Relaxed structures from a DFT study of these cases:
- RuO4 adsorbed on a full inhibitor layer of acetylacetone (enol) (bound by Hacac + NH2* → C5H7O2* + NH3; 3.4 per nm²), less one molecule per cell, on amorphous Si3N4 with 4.3 NH2 and 4.3 NH per nm²
- the reaction [C5H7O2]* + RuO4 → [C5H7O2]O2RuO2* at a full inhibitor layer of acetylacetone (enol) (bound by Hacac + NH2* → C5H7O2* + NH3; 3.4 per nm²), less one molecule per cell, on amorphous Si3N4 with 4.3 NH2 and 4.3 NH per nm²
- the reaction RuO4 → RuO4* (in which the surface's Si-N bond parts) at a full inhibitor layer of acetylacetone (enol) (bound by Hacac + NH2* → C5H7O2* + NH3; 3.4 per nm²), less one molecule per cell, on amorphous Si3N4 with 4.3 NH2 and 4.3 NH per nm²
- the reaction RuO4 → RuO4* (in which the surface's Si-N bond parts) at a full inhibitor layer of acetylacetone (enol) (bound by Hacac + NH2* → C5H7O2* + NH3; 3.4 per nm²) on amorphous Si3N4 with 4.3 NH2 and 4.3 NH per nm²
- the reaction [C5H7O2]* + RuO4 → [C5H7O2]O2RuO2* at a full inhibitor layer of acetylacetone (enol) (bound by Hacac + NH2* → C5H7O2* + NH3; 3.4 per nm²) on amorphous Si3N4 with 4.3 NH2 and 4.3 NH per nm²
- RuO4 adsorbed on a full inhibitor layer of acetylacetone (enol) (bound by Hacac + NH2* → C5H7O2* + NH3; 3.4 per nm²) on amorphous Si3N4 with 4.3 NH2 and 4.3 NH per nm²

They can include metastable forms and reference structures, such as a clean host or a free molecule. Learned potentials proposed many of the starting structures, and made any amorphous part.

A slab (C20H48N42O12RuSi31), relaxed in r2SCAN+rVV10 with the first 39 atoms held:
154
Lattice="10.7284 0 0 0.5929 10.8538 0 0 0 27.5" pbc="T T F"
H 2.188 4.547 6
H 5.754 2.33 6.18
H 10.494 4.261 6.169
H 3.997 7.335 6.398
H 6.981 8.052 6.417
H 3.483 2.948 6.589
H 6.258 10.457 6.727
H 5.228 4.859 6.786
Si 1.007 4.577 6.898
H 1.956 8.568 7.009
H 10.335 1.802 7.178
N 3.734 6.919 7.282
Si 5.192 1.868 7.478
N 3.711 2.662 7.536
N 8.811 6.255 7.483
H 2.967 10.382 7.474
N 5.474 0.144 7.553
H 8.732 0.884 7.605
H 11.187 8.916 7.608
N 0.959 6.191 7.706
Si 7.428 7.49 7.714
N 8.138 0.096 7.828
Si 4.791 5.75 7.882
Si 2.231 7.385 7.867
N 10.335 8.554 8.019
N 1.193 3.546 8.275
Si 10.277 6.88 8.401
N 3.258 10.443 8.433
Si 10.619 2.415 8.501
N 6.178 6.616 8.522
Si 6.697 0.455 8.707
N 6.376 2.136 8.839
Si 2.889 3.427 8.774
Si 9.291 9.658 8.783
Si 8.696 4.95 8.914
N 7.897 8.588 8.904
N 9.094 3.269 8.985
N 3.942 4.813 9.137
N 2.371 7.853 9.543
Si 2.267 0.799 9.61
N 0.546 1.134 9.552
Si 3.489 9.262 9.633
Si 7.496 3.026 9.84
N 9.793 5.968 9.789
N 7.275 4.739 9.896
N 3.075 2.272 10.001
N 4.988 8.638 10.015
Si 6.648 8.919 10.044
Si 6.427 6.2 10.216
N 7.115 10.531 10.348
N 9.66 10.515 10.315
Si 3.93 5.101 10.824
N 3.438 10.571 10.797
Si 10.545 0.252 10.893
Si 1.963 7.079 11.111
N 7.054 7.583 11.087
N 5.014 6.294 11.243
N 2.312 5.346 11.323
N 7.776 2.439 11.454
Si 10.021 5.757 11.454
Si 8.442 10.346 11.515
Si 3.672 2.455 11.615
N 4.661 3.797 11.598
Si 4.705 7.956 11.633
N 0.981 9.677 11.629
N 11.104 7.057 11.747
N 10.508 4.111 11.786
N 3.04 7.992 12.142
N 4.759 1.272 12.2
Si 4.401 10.702 12.246
N 10.511 1.358 12.251
Si 9.436 2.76 12.29
Si 1.415 4.231 12.338
Si 10.65 8.572 12.44
N 8.966 8.863 12.37
Si 6.46 1.727 12.534
H 5.09 4.066 12.473
N 8.724 6.037 12.543
Si 7.924 7.521 12.525
N 2.229 2.714 12.582
N 5.303 9.285 12.588
N 7.431 0.395 12.918
Si 2.159 9.35 12.873
Si 1.29 1.376 13.193
H 8.532 5.301 13.218
N 2.96 10.833 13.291
H 5.317 9.085 13.591
O 6.21 2.84 13.749
H 7.758 10.663 13.702
H 3.641 6.019 13.794
N 9.055 3.182 13.887
O 1.168 4.854 13.892
O 6.963 7.591 13.897
N 0.874 8.79 13.888
H 3.754 4.288 14.189
H 9.738 3.712 14.427
H 6.219 5.208 14.435
H 8.659 2.47 14.485
C 3.439 5.267 14.562
H 0.987 8.124 14.641
O 0.832 1.631 14.77
C 1.989 5.215 14.872
H 9.549 0.139 14.954
H 3.539 1.593 14.979
C 6.379 3.161 15.028
O 4.344 8.167 14.976
H 9.208 8.624 15.023
O 5.736 0.235 15.109
H 9.254 6.864 15.092
C 7.303 7.722 15.188
C 6.603 4.614 15.263
H 7.678 4.8 15.355
H 4.013 5.509 15.449
C 8.754 7.748 15.495
C 1.605 1.238 15.811
C 2.958 1.845 15.87
H 2.871 2.933 15.918
C 9.425 0.225 16.036
O 9.99 4.838 16.021
C 4.937 8.027 16.046
C 6.071 0.889 16.101
C 6.361 2.301 16.082
C 1.526 5.53 16.116
H 6.136 4.934 16.193
C 6.368 7.836 16.169
H 9.331 1.289 16.266
H 9.127 10.54 16.347
C 10.899 5.409 16.621
H 8.942 7.812 16.563
C 1.166 0.341 16.722
H 3.504 1.488 16.74
C 11.209 10.492 16.745
H 2.267 5.92 16.802
H 6.545 2.767 17.043
H 6.763 7.834 17.177
H 3.123 8.314 17.159
C 4.168 8.07 17.344
O 11.105 9.446 17.382
H 6.872 10.024 17.356
H 1.869 0.033 17.488
C 6.128 0.24 17.463
H 4.242 7.102 17.85
H 10.813 7.133 17.89
H 5.174 0.407 17.973
O 3.967 4.375 17.966
C 10.648 6.053 17.961
H 4.604 8.808 18.024
H 6.906 0.676 18.09
O 1.49 3.242 18.255
H 9.629 5.85 18.285
H 0.62 5.677 18.71
Ru 2.992 3.448 18.996
O 3.698 1.934 19.257
O 2.79 4.255 20.463

A slab (C20H48N42O12RuSi31), relaxed in r2SCAN+rVV10 with the first 39 atoms held:
154
Lattice="10.7284 0 0 0.5929 10.8538 0 0 0 27.5" pbc="T T F"
H 2.188 4.547 6
H 5.754 2.33 6.18
H 10.494 4.261 6.169
H 3.997 7.335 6.398
H 6.981 8.052 6.417
H 3.483 2.948 6.589
H 6.258 10.457 6.727
H 5.228 4.859 6.786
Si 1.007 4.577 6.898
H 1.956 8.568 7.009
H 10.335 1.802 7.178
N 3.734 6.919 7.282
Si 5.192 1.868 7.478
N 3.711 2.662 7.536
N 8.811 6.255 7.483
H 2.967 10.382 7.474
N 5.474 0.144 7.553
H 8.732 0.884 7.605
H 11.187 8.916 7.608
N 0.959 6.191 7.706
Si 7.428 7.49 7.714
N 8.138 0.096 7.828
Si 4.791 5.75 7.882
Si 2.231 7.385 7.867
N 10.335 8.554 8.019
N 1.193 3.546 8.275
Si 10.277 6.88 8.401
N 3.258 10.443 8.433
Si 10.619 2.415 8.501
N 6.178 6.616 8.522
Si 6.697 0.455 8.707
N 6.376 2.136 8.839
Si 2.889 3.427 8.774
Si 9.291 9.658 8.783
Si 8.696 4.95 8.914
N 7.897 8.588 8.904
N 9.094 3.269 8.985
N 3.942 4.813 9.137
N 2.371 7.853 9.543
Si 2.266 0.799 9.61
N 0.545 1.132 9.552
Si 3.487 9.261 9.633
Si 7.496 3.025 9.84
N 9.792 5.969 9.788
N 7.273 4.739 9.894
N 3.072 2.272 10.002
N 4.989 8.638 10.011
Si 6.651 8.92 10.046
Si 6.428 6.2 10.218
N 7.117 10.531 10.348
N 9.661 10.51 10.317
Si 3.928 5.102 10.824
N 3.437 10.568 10.797
Si 10.546 0.252 10.897
Si 1.962 7.079 11.111
N 7.056 7.584 11.088
N 5.013 6.296 11.24
N 2.31 5.347 11.318
N 7.776 2.438 11.451
Si 10.021 5.757 11.454
Si 8.443 10.346 11.519
Si 3.668 2.456 11.617
N 4.658 3.799 11.598
Si 4.704 7.957 11.633
N 0.982 9.678 11.637
N 11.103 7.059 11.743
N 10.508 4.111 11.781
N 3.04 7.994 12.14
N 4.758 1.272 12.192
Si 4.4 10.705 12.249
N 10.512 1.359 12.251
Si 9.438 2.759 12.287
Si 1.415 4.231 12.338
Si 10.652 8.57 12.445
N 8.966 8.864 12.379
Si 6.455 1.728 12.53
H 5.079 4.067 12.478
N 8.723 6.035 12.542
Si 7.924 7.52 12.53
N 2.228 2.713 12.586
N 5.306 9.288 12.582
N 7.424 0.396 12.92
Si 2.161 9.349 12.881
Si 1.289 1.376 13.206
H 8.534 5.299 13.216
N 2.962 10.835 13.295
H 5.326 9.087 13.585
O 6.19 2.838 13.745
H 3.632 6.024 13.709
H 7.753 10.666 13.705
N 9.054 3.18 13.882
O 1.171 4.862 13.882
O 6.958 7.592 13.899
N 0.878 8.78 13.891
H 3.764 4.316 14.196
H 9.742 3.706 14.421
H 6.325 5.195 14.385
H 8.675 2.458 14.48
C 3.445 5.313 14.517
H 0.989 8.115 14.645
O 0.809 1.627 14.771
C 2 5.255 14.846
H 9.539 0.095 14.868
C 6.424 3.16 15.013
O 4.339 8.203 14.953
O 5.69 0.256 15.113
H 9.188 6.727 15.126
H 9.243 8.486 15.052
H 3.497 1.719 15.161
C 6.661 4.611 15.241
C 7.286 7.692 15.196
H 7.729 4.784 15.394
H 4.028 5.607 15.382
C 8.733 7.639 15.52
C 9.38 0.14 15.947
C 1.537 1.246 15.855
C 2.844 1.935 16.012
O 10.04 4.773 16.032
C 4.921 8.076 16.031
C 6.077 0.898 16.094
C 6.436 2.295 16.062
H 2.684 3.015 16.052
H 6.145 4.953 16.137
C 1.545 5.569 16.091
H 9.246 1.192 16.21
C 6.344 7.838 16.168
H 9.085 10.422 16.211
C 10.945 5.358 16.63
H 8.914 7.696 16.59
C 1.088 0.313 16.719
C 11.157 10.42 16.679
H 2.284 5.964 16.775
H 3.347 1.621 16.926
H 6.701 2.746 17.012
H 3.105 8.444 17.115
H 6.73 7.82 17.18
C 4.141 8.181 17.32
O 11.058 9.362 17.296
H 6.717 10.034 17.37
H 1.756 0.03 17.524
C 6.13 0.262 17.462
O 4.179 4.525 17.551
H 4.177 7.229 17.859
H 5.253 0.578 18.036
H 7.007 0.591 18.022
C 10.722 5.896 18.02
H 10.865 6.982 18.02
H 4.589 8.927 17.982
H 9.719 5.647 18.361
H 0.732 5.482 18.711
O 6.581 4.604 18.883
Ru 4.934 4.264 19.043
O 4.715 2.654 19.505
O 4.252 5.292 20.194

A slab (C20H48N42O8Si31), relaxed in r2SCAN+rVV10 with the first 39 atoms held:
149
Lattice="10.7284 0 0 0.5929 10.8538 0 0 0 27.5" pbc="T T F"
H 2.188 4.547 6
H 5.754 2.33 6.18
H 10.494 4.261 6.169
H 3.997 7.335 6.398
H 6.981 8.052 6.417
H 3.483 2.948 6.589
H 6.258 10.457 6.727
H 5.228 4.859 6.786
Si 1.007 4.577 6.898
H 1.956 8.568 7.009
H 10.335 1.802 7.178
N 3.734 6.919 7.282
Si 5.192 1.868 7.478
N 3.711 2.662 7.536
N 8.811 6.255 7.483
H 2.967 10.382 7.474
N 5.474 0.144 7.553
H 8.732 0.884 7.605
H 11.187 8.916 7.608
N 0.959 6.191 7.706
Si 7.428 7.49 7.714
N 8.138 0.096 7.828
Si 4.791 5.75 7.882
Si 2.231 7.385 7.867
N 10.335 8.554 8.019
N 1.193 3.546 8.275
Si 10.277 6.88 8.401
N 3.258 10.443 8.433
Si 10.619 2.415 8.501
N 6.178 6.616 8.522
Si 6.697 0.455 8.707
N 6.376 2.136 8.839
Si 2.889 3.427 8.774
Si 9.291 9.658 8.783
Si 8.696 4.95 8.914
N 7.897 8.588 8.904
N 9.094 3.269 8.985
N 3.942 4.813 9.137
N 2.371 7.853 9.543
Si 2.265 0.799 9.611
N 0.544 1.132 9.55
Si 3.489 9.264 9.635
Si 7.496 3.026 9.838
N 9.793 5.967 9.787
N 7.275 4.739 9.896
N 3.071 2.273 10.003
N 4.988 8.639 10.015
Si 6.647 8.92 10.043
Si 6.427 6.2 10.215
N 7.115 10.532 10.348
N 9.662 10.513 10.315
Si 3.931 5.1 10.824
N 3.431 10.571 10.801
Si 10.547 0.252 10.893
Si 1.964 7.078 11.111
N 7.054 7.585 11.088
N 5.016 6.292 11.245
N 2.313 5.344 11.323
N 7.777 2.435 11.448
Si 10.023 5.755 11.451
Si 8.443 10.346 11.514
Si 3.667 2.453 11.618
N 4.659 3.794 11.597
Si 4.706 7.956 11.63
N 0.983 9.677 11.63
N 11.105 7.056 11.744
N 10.51 4.109 11.782
N 3.042 7.991 12.143
N 4.758 1.271 12.197
N 10.511 1.357 12.25
Si 9.437 2.758 12.284
Si 1.415 4.229 12.339
Si 4.399 10.702 12.251
Si 10.654 8.57 12.437
N 8.97 8.864 12.374
Si 6.456 1.726 12.526
H 5.087 4.064 12.472
N 8.724 6.034 12.538
Si 7.928 7.52 12.523
N 2.229 2.712 12.592
N 5.302 9.284 12.59
N 7.425 0.394 12.918
Si 2.16 9.351 12.874
Si 1.286 1.371 13.204
H 8.533 5.294 13.209
N 2.962 10.834 13.301
H 5.318 9.082 13.593
O 6.214 2.85 13.735
H 7.753 10.66 13.701
H 3.636 6.019 13.771
N 9.051 3.19 13.879
O 1.166 4.853 13.891
O 6.978 7.594 13.904
N 0.878 8.782 13.887
H 3.758 4.293 14.191
H 9.75 3.698 14.42
H 6.227 5.225 14.401
H 8.65 2.478 14.474
C 3.439 5.277 14.549
H 0.994 8.11 14.634
O 0.793 1.617 14.769
H 9.522 0.091 14.865
C 1.991 5.216 14.868
C 6.37 3.182 15.009
O 4.377 8.167 14.993
H 9.285 8.506 15.009
O 5.683 0.267 15.108
H 3.468 1.693 15.144
H 9.235 6.747 15.101
C 6.616 4.634 15.229
C 7.333 7.707 15.191
H 7.694 4.804 15.302
H 4.017 5.537 15.429
C 8.785 7.662 15.493
C 9.343 0.151 15.94
C 1.511 1.229 15.853
C 2.829 1.898 16.009
C 6.013 0.926 16.096
C 6.321 2.334 16.072
H 2.681 2.979 16.072
O 10.016 4.764 16.06
C 1.539 5.508 16.119
C 4.977 8.04 16.059
H 9.21 1.208 16.185
H 6.169 4.973 16.162
C 6.407 7.848 16.179
H 9.04 10.442 16.196
H 8.981 7.734 16.559
C 1.049 0.31 16.726
C 10.932 5.338 16.65
C 11.104 10.44 16.705
H 2.286 5.88 16.809
H 3.339 1.555 16.907
H 6.503 2.803 17.032
H 6.81 7.845 17.184
H 3.163 8.33 17.172
C 4.208 8.085 17.36
O 10.981 9.408 17.363
H 6.633 10.064 17.375
H 1.715 0.023 17.531
C 6.064 0.291 17.467
H 4.277 7.116 17.866
H 6.955 0.604 18.014
C 10.712 5.911 18.029
H 10.869 6.994 18.008
H 4.643 8.819 18.044
H 5.198 0.621 18.05
H 9.703 5.685 18.369
H 0.711 5.498 18.734

A slab (C20H48N42O12RuSi31), relaxed in r2SCAN+rVV10 with the first 39 atoms held:
154
Lattice="10.7284 0 0 0.5929 10.8538 0 0 0 27.5" pbc="T T F"
H 2.188 4.547 6
H 5.754 2.33 6.18
H 10.494 4.261 6.169
H 3.997 7.335 6.398
H 6.981 8.052 6.417
H 3.483 2.948 6.589
H 6.258 10.457 6.727
H 5.228 4.859 6.786
Si 1.007 4.577 6.898
H 1.956 8.568 7.009
H 10.335 1.802 7.178
N 3.734 6.919 7.282
Si 5.192 1.868 7.478
N 3.711 2.662 7.536
N 8.811 6.255 7.483
H 2.967 10.382 7.474
N 5.474 0.144 7.553
H 8.732 0.884 7.605
H 11.187 8.916 7.608
N 0.959 6.191 7.706
Si 7.428 7.49 7.714
N 8.138 0.096 7.828
Si 4.791 5.75 7.882
Si 2.231 7.385 7.867
N 10.335 8.554 8.019
N 1.193 3.546 8.275
Si 10.277 6.88 8.401
N 3.258 10.443 8.433
Si 10.619 2.415 8.501
N 6.178 6.616 8.522
Si 6.697 0.455 8.707
N 6.376 2.136 8.839
Si 2.889 3.427 8.774
Si 9.291 9.658 8.783
Si 8.696 4.95 8.914
N 7.897 8.588 8.904
N 9.094 3.269 8.985
N 3.942 4.813 9.137
N 2.371 7.853 9.543
Si 2.265 0.799 9.611
N 0.545 1.136 9.552
Si 3.488 9.264 9.634
Si 7.496 3.025 9.84
N 9.792 5.968 9.789
N 7.275 4.738 9.897
N 3.073 2.272 10.003
N 4.987 8.639 10.013
Si 6.646 8.92 10.042
Si 6.427 6.199 10.215
N 7.114 10.531 10.348
N 9.658 10.518 10.315
Si 3.93 5.099 10.824
N 3.43 10.57 10.801
Si 10.544 0.256 10.893
Si 1.963 7.074 11.107
N 7.05 7.585 11.087
N 5.014 6.292 11.243
N 2.311 5.342 11.318
N 7.775 2.435 11.454
Si 10.02 5.754 11.454
Si 8.441 10.347 11.514
Si 3.669 2.453 11.619
N 4.661 3.794 11.597
Si 4.708 7.955 11.627
N 0.979 9.677 11.619
N 11.104 7.056 11.743
N 10.507 4.109 11.787
N 3.041 7.989 12.139
N 4.758 1.269 12.199
Si 4.399 10.7 12.247
N 10.511 1.354 12.255
Si 9.437 2.757 12.293
Si 1.415 4.231 12.34
Si 10.65 8.571 12.429
N 8.966 8.863 12.369
Si 6.458 1.724 12.53
H 5.099 4.062 12.468
N 8.72 6.036 12.54
Si 7.922 7.521 12.523
N 2.23 2.712 12.59
N 5.298 9.282 12.592
N 7.427 0.391 12.921
Si 2.159 9.35 12.856
Si 1.288 1.375 13.21
H 8.538 5.306 13.223
N 2.959 10.828 13.303
H 5.3 9.082 13.597
H 7.73 10.654 13.693
O 6.201 2.83 13.752
H 3.594 6.164 13.779
N 9.048 3.183 13.888
O 1.174 4.876 13.878
O 6.962 7.597 13.901
N 0.878 8.787 13.878
H 3.789 4.427 14.095
H 9.733 3.723 14.415
H 6.262 5.189 14.425
H 8.68 2.464 14.496
C 3.438 5.373 14.518
H 0.994 8.099 14.611
O 0.783 1.646 14.756
C 1.997 5.252 14.854
C 6.407 3.144 15.024
H 9.262 6.836 15.046
O 4.358 8.293 15.048
H 9.225 8.596 15.04
H 9.445 0.135 15.087
O 5.726 0.221 15.118
H 3.487 1.377 15.099
C 7.315 7.71 15.188
C 6.626 4.598 15.264
H 7.697 4.786 15.385
H 4.023 5.606 15.402
C 8.769 7.707 15.483
H 2.95 3.012 15.578
C 2.94 1.958 15.84
C 1.499 1.492 15.934
O 9.98 4.905 15.97
C 6.062 0.881 16.105
C 6.411 2.279 16.076
C 1.547 5.499 16.113
C 4.966 8.056 16.094
H 2.737 10.264 16.102
C 9.504 0.09 16.18
H 6.134 4.922 16.18
C 6.392 7.828 16.183
C 1.406 0.092 16.536
H 9.504 1.121 16.535
C 0.627 10.221 16.548
C 10.936 5.312 16.629
H 8.969 7.721 16.551
H 9.244 10.395 16.573
H 3.431 1.844 16.807
H 2.295 5.823 16.824
O 0.819 2.356 16.888
O 0.632 9.077 16.947
H 6.618 2.74 17.035
H 6.802 7.79 17.185
H 3.145 8.098 17.235
C 4.219 8.041 17.407
H 6.754 10.034 17.399
C 6.039 0.257 17.482
O 1.733 0.255 17.932
H 5.063 0.456 17.938
H 4.467 7.15 17.989
H 4.52 8.903 18.012
H 6.799 0.68 18.139
C 10.759 5.667 18.085
H 10.894 6.747 18.205
H 9.765 5.379 18.423
Ru 1.069 1.852 18.664
H 0.793 5.185 18.701
O 2.305 2.786 19.317
O 10.314 1.54 19.389

A slab (C15H43N43O10RuSi31), relaxed in r2SCAN+rVV10 with the first 39 atoms held:
143
Lattice="10.7284 0 0 0.5929 10.8538 0 0 0 25" pbc="T T F"
H 2.188 4.547 6
H 5.754 2.33 6.18
H 10.494 4.261 6.169
H 3.997 7.335 6.398
H 6.981 8.052 6.418
H 3.483 2.948 6.589
H 6.258 10.457 6.727
H 5.228 4.859 6.786
Si 1.007 4.577 6.898
H 1.956 8.568 7.009
H 10.335 1.802 7.179
N 3.734 6.919 7.282
Si 5.192 1.868 7.478
N 3.711 2.662 7.536
N 8.811 6.255 7.483
H 2.967 10.382 7.474
N 5.474 0.144 7.553
H 8.732 0.884 7.606
H 11.187 8.916 7.608
N 0.959 6.191 7.706
Si 7.428 7.49 7.714
N 8.138 0.096 7.828
Si 4.791 5.75 7.882
Si 2.231 7.385 7.867
N 10.335 8.554 8.019
N 1.193 3.546 8.275
Si 10.277 6.88 8.401
N 3.258 10.443 8.433
Si 10.619 2.415 8.501
N 6.178 6.616 8.522
Si 6.697 0.455 8.707
N 6.376 2.136 8.839
Si 2.889 3.427 8.774
Si 9.291 9.658 8.783
Si 8.696 4.95 8.914
N 7.897 8.588 8.904
N 9.094 3.269 8.985
N 3.942 4.813 9.137
N 2.371 7.853 9.543
Si 2.259 0.797 9.61
N 0.539 1.137 9.558
Si 3.485 9.262 9.632
Si 7.502 3.025 9.842
N 9.791 5.967 9.792
N 7.276 4.738 9.896
N 3.068 2.266 10
N 4.986 8.641 10.011
Si 6.644 8.918 10.039
Si 6.425 6.198 10.216
N 7.109 10.531 10.345
N 9.655 10.519 10.316
Si 3.931 5.095 10.826
N 3.424 10.567 10.797
Si 10.539 0.258 10.9
Si 1.962 7.075 11.109
N 7.048 7.587 11.09
N 5.011 6.293 11.238
N 2.311 5.344 11.319
N 7.804 2.446 11.457
Si 10.016 5.761 11.46
Si 8.433 10.342 11.509
Si 3.667 2.449 11.615
N 4.653 3.786 11.579
Si 4.702 7.953 11.622
N 0.977 9.681 11.628
N 11.104 7.058 11.745
N 10.508 4.121 11.813
N 3.037 7.991 12.141
N 4.745 1.264 12.228
Si 4.388 10.696 12.239
N 10.51 1.359 12.269
Si 9.443 2.764 12.299
Si 1.424 4.239 12.349
H 5.162 3.991 12.436
Si 10.649 8.572 12.434
N 8.967 8.866 12.365
Si 6.461 1.76 12.538
N 8.714 6.042 12.545
Si 7.919 7.529 12.529
N 2.227 2.714 12.589
N 5.285 9.277 12.6
N 7.401 0.385 12.904
Si 2.154 9.35 12.869
Si 1.294 1.376 13.211
H 8.557 5.361 13.28
N 2.959 10.829 13.3
H 5.218 9.032 13.596
H 7.814 10.652 13.707
N 6.216 2.886 13.793
H 3.678 6.099 13.768
N 9.074 3.156 13.931
O 1.212 4.877 13.901
O 6.986 7.635 13.92
N 0.872 8.789 13.885
H 7.024 3.396 14.127
H 3.812 4.356 14.05
H 9.736 3.744 14.436
H 8.826 2.377 14.527
H 5.51 2.725 14.495
C 3.507 5.304 14.498
H 0.988 8.113 14.629
O 0.847 1.636 14.79
C 2.066 5.237 14.855
H 9.508 0.098 14.967
O 4.364 8.259 15.021
H 9.313 8.688 14.981
H 3.527 1.654 15.065
H 9.252 6.932 15.112
C 7.354 7.892 15.18
O 7.318 5.147 15.326
H 4.126 5.499 15.372
C 8.809 7.859 15.482
C 1.597 1.232 15.85
C 9.405 0.231 16.047
C 2.94 1.868 15.964
H 2.829 2.953 16.041
O 10.062 4.96 16.113
C 1.646 5.535 16.117
C 4.999 8.221 16.077
H 9.362 1.302 16.248
C 6.444 8.156 16.164
H 9.086 10.602 16.398
H 9.007 7.949 16.547
C 1.145 0.322 16.736
C 0.321 5.433 16.689
C 11.184 10.477 16.75
H 3.479 1.504 16.837
H 2.423 5.872 16.79
Ru 7.173 4.549 16.896
O 8.031 3.107 17.06
O 5.535 4.204 17.148
H 6.867 8.272 17.154
H 3.198 8.385 17.234
C 4.263 8.223 17.395
O 11.071 9.432 17.385
H 1.829 0.016 17.517
H 4.419 7.265 17.903
O 7.661 5.699 18.027
C 10.936 5.966 18.094
H 11.055 7.054 18.071
H 4.663 8.991 18.061
H 9.969 5.718 18.524
H 1.01 5.571 18.721

A slab (C15H43N43O10RuSi31), relaxed in r2SCAN+rVV10 with the first 39 atoms held:
143
Lattice="10.7284 0 0 0.5929 10.8538 0 0 0 25" pbc="T T F"
H 2.188 4.547 6
H 5.754 2.33 6.18
H 10.494 4.261 6.169
H 3.997 7.335 6.398
H 6.981 8.052 6.418
H 3.483 2.948 6.589
H 6.258 10.457 6.727
H 5.228 4.859 6.786
Si 1.007 4.577 6.898
H 1.956 8.568 7.009
H 10.335 1.802 7.179
N 3.734 6.919 7.282
Si 5.192 1.868 7.478
N 3.711 2.662 7.536
N 8.811 6.255 7.483
H 2.967 10.382 7.474
N 5.474 0.144 7.553
H 8.732 0.884 7.606
H 11.187 8.916 7.608
N 0.959 6.191 7.706
Si 7.428 7.49 7.714
N 8.138 0.096 7.828
Si 4.791 5.75 7.882
Si 2.231 7.385 7.867
N 10.335 8.554 8.019
N 1.193 3.546 8.275
Si 10.277 6.88 8.401
N 3.258 10.443 8.433
Si 10.619 2.415 8.501
N 6.178 6.616 8.522
Si 6.697 0.455 8.707
N 6.376 2.136 8.839
Si 2.889 3.427 8.774
Si 9.291 9.658 8.783
Si 8.696 4.95 8.914
N 7.897 8.588 8.904
N 9.094 3.269 8.985
N 3.942 4.813 9.137
N 2.371 7.853 9.543
N 0.549 1.136 9.547
Si 2.268 0.797 9.613
Si 3.489 9.258 9.63
Si 7.499 3.025 9.841
N 9.779 5.977 9.791
N 7.271 4.739 9.888
N 3.067 2.271 10.01
N 4.988 8.624 10.005
Si 6.647 8.921 10.042
Si 6.426 6.196 10.221
N 7.107 10.533 10.336
N 9.652 10.539 10.299
Si 3.933 5.091 10.83
N 3.44 10.559 10.799
Si 10.537 0.264 10.881
Si 1.968 7.076 11.107
N 7.044 7.586 11.099
N 5.015 6.288 11.249
N 2.314 5.347 11.314
N 7.796 2.453 11.452
Si 10.016 5.766 11.451
Si 8.436 10.361 11.501
Si 3.659 2.453 11.634
N 4.643 3.791 11.607
Si 4.717 7.95 11.632
N 0.981 9.682 11.594
N 11.111 7.058 11.737
N 10.503 4.123 11.791
N 3.046 7.998 12.14
N 4.74 1.271 12.24
N 10.5 1.362 12.242
Si 9.432 2.768 12.285
Si 1.416 4.244 12.338
N 8.98 8.877 12.318
Si 4.385 10.709 12.258
Si 10.65 8.58 12.41
H 5.134 3.982 12.48
N 8.707 6.032 12.544
Si 7.952 7.538 12.519
Si 6.464 1.762 12.554
N 2.212 2.722 12.605
N 5.27 9.284 12.592
Si 2.145 9.365 12.842
N 7.396 0.38 12.894
Si 1.267 1.382 13.204
N 2.94 10.841 13.296
H 8.925 5.639 13.457
H 5.771 9.289 13.477
H 7.782 10.658 13.704
N 6.225 2.888 13.818
H 3.604 6.109 13.823
N 9.079 3.103 13.928
O 1.171 4.924 13.852
O 7.147 7.817 13.944
N 0.869 8.799 13.856
H 7.101 3.272 14.168
H 6.226 5.371 14.17
H 9.656 3.803 14.385
H 9.013 2.295 14.533
H 3.756 4.467 14.457
H 5.629 2.578 14.576
H 0.945 8.141 14.621
C 3.362 5.465 14.674
H 9.557 0.064 14.775
O 0.749 1.61 14.763
C 1.888 5.418 14.851
C 6.635 7.265 15.041
C 6.619 5.787 15.1
O 6.377 10.223 15.137
H 7.641 5.416 15.225
H 3.423 1.7 15.282
O 9.741 5.619 15.37
H 3.846 5.861 15.563
C 9.898 10.745 15.82
C 1.433 1.224 15.87
H 6.013 5.436 15.933
H 9.118 9.988 15.887
C 1.282 5.847 15.993
C 2.721 1.938 16.09
H 2.551 3.018 16.075
C 6.174 8.045 16.058
C 6.176 9.492 16.112
H 8.941 0.837 16.236
C 10.583 5.839 16.247
C 11.098 10.289 16.604
C 0.977 0.266 16.701
O 8.429 3.208 16.79
H 1.924 6.201 16.789
O 5.683 2.877 16.868
H 5.831 7.52 16.94
H 3.176 1.662 17.037
O 11.061 9.233 17.228
H 5.178 0.321 17.365
C 5.931 10.104 17.467
H 2.215 10.852 17.53
C 10.152 6.13 17.656
Ru 7.077 3.134 17.799
H 9.077 5.99 17.752
H 10.411 7.165 17.897
H 5.08 9.636 17.967
H 6.807 9.932 18.1
H 10.681 5.483 18.36
O 6.935 4.596 18.633
O 7.261 1.856 18.884
